Relaxed crystal structures

Au2Sb2TeSe (P-1), relaxed in r2SCAN+rVV10:
{"group": "P-1", "cell": {"a": 6.311, "b": 4.502, "c": 12.191, "alpha": 88.87, "beta": 103.8, "gamma": 69.06}, "sites": [["Au", "2i", 0.2572, 0.0891, 0.1327], ["Au", "2i", 0.7362, 0.3555, 0.3747], ["Sb", "2i", 0.9365, 0.8063, 0.0951], ["Sb", "2i", 0.0667, 0.7567, 0.401], ["Te", "2i", 0.5958, 0.356, 0.1459], ["Se", "2i", 0.3944, 0.9314, 0.3534]]}

Au2Sb2TeSe (Cc), relaxed in r2SCAN+rVV10:
{"group": "Cc", "cell": {"a": 11.806, "b": 4.51, "c": 12.164, "beta": 105.33}, "sites": [["Au", "4a", 0.129, 0.204, 0.132], ["Au", "4a", 0.8686, 0.7642, 0.8735], ["Sb", "4a", 0.4694, 0.2581, 0.0991], ["Sb", "4a", 0.5337, 0.6936, 0.9046], ["Te", "4a", 0.7971, 0.1419, 0.1446], ["Se", "4a", 0.1976, 0.8655, 0.8539]]}

CuAsTe (C2/c), relaxed in r2SCAN+rVV10:
{"group": "C2/c", "cell": {"a": 11.114, "b": 4.259, "c": 11.87, "beta": 105.21}, "sites": [["Cu", "8f", 0.1358, 0.2012, 0.129], ["As", "8f", 0.4759, 0.3063, 0.0752], ["Te", "8f", 0.8066, 0.1293, 0.1484]]}

CuAuAs2Te2 (Cc), relaxed in r2SCAN:
{"group": "Cc", "cell": {"a": 11.318, "b": 4.55, "c": 12.083, "beta": 103.54}, "sites": [["Cu", "4a", 0.131, 0.1664, 0.127], ["Au", "4a", 0.861, 0.8144, 0.8662], ["As", "4a", 0.4711, 0.3044, 0.0753], ["As", "4a", 0.5273, 0.6911, 0.9282], ["Te", "4a", 0.793, 0.0874, 0.1385], ["Te", "4a", 0.1864, 0.8882, 0.8461]]}

CuAuAs2Te2 (Cc), relaxed in r2SCAN+rVV10:
{"group": "Cc", "cell": {"a": 11.339, "b": 4.363, "c": 11.976, "beta": 104.16}, "sites": [["Cu", "4a", 0.13, 0.1983, 0.125], ["Au", "4a", 0.8678, 0.7872, 0.8691], ["As", "4a", 0.4768, 0.3007, 0.0814], ["As", "4a", 0.5308, 0.6921, 0.9231], ["Te", "4a", 0.8002, 0.115, 0.1385], ["Te", "4a", 0.1878, 0.8572, 0.8461]]}

CuAuAs2Te2 (P21/c), relaxed in r2SCAN+rVV10:
{"group": "P2_1/n", "cell": {"a": 11.333, "b": 4.375, "c": 11.986, "beta": 105.01}, "sites": [["Cu", "4e", 0.135, 0.1876, 0.1287], ["Au", "4e", 0.6259, 0.7071, 0.1248], ["As", "4e", 0.9749, 0.8096, 0.0737], ["As", "4e", 0.4685, 0.2869, 0.0896], ["Te", "4e", 0.3013, 0.6119, 0.1511], ["Te", "4e", 0.8084, 0.1399, 0.1414]]}
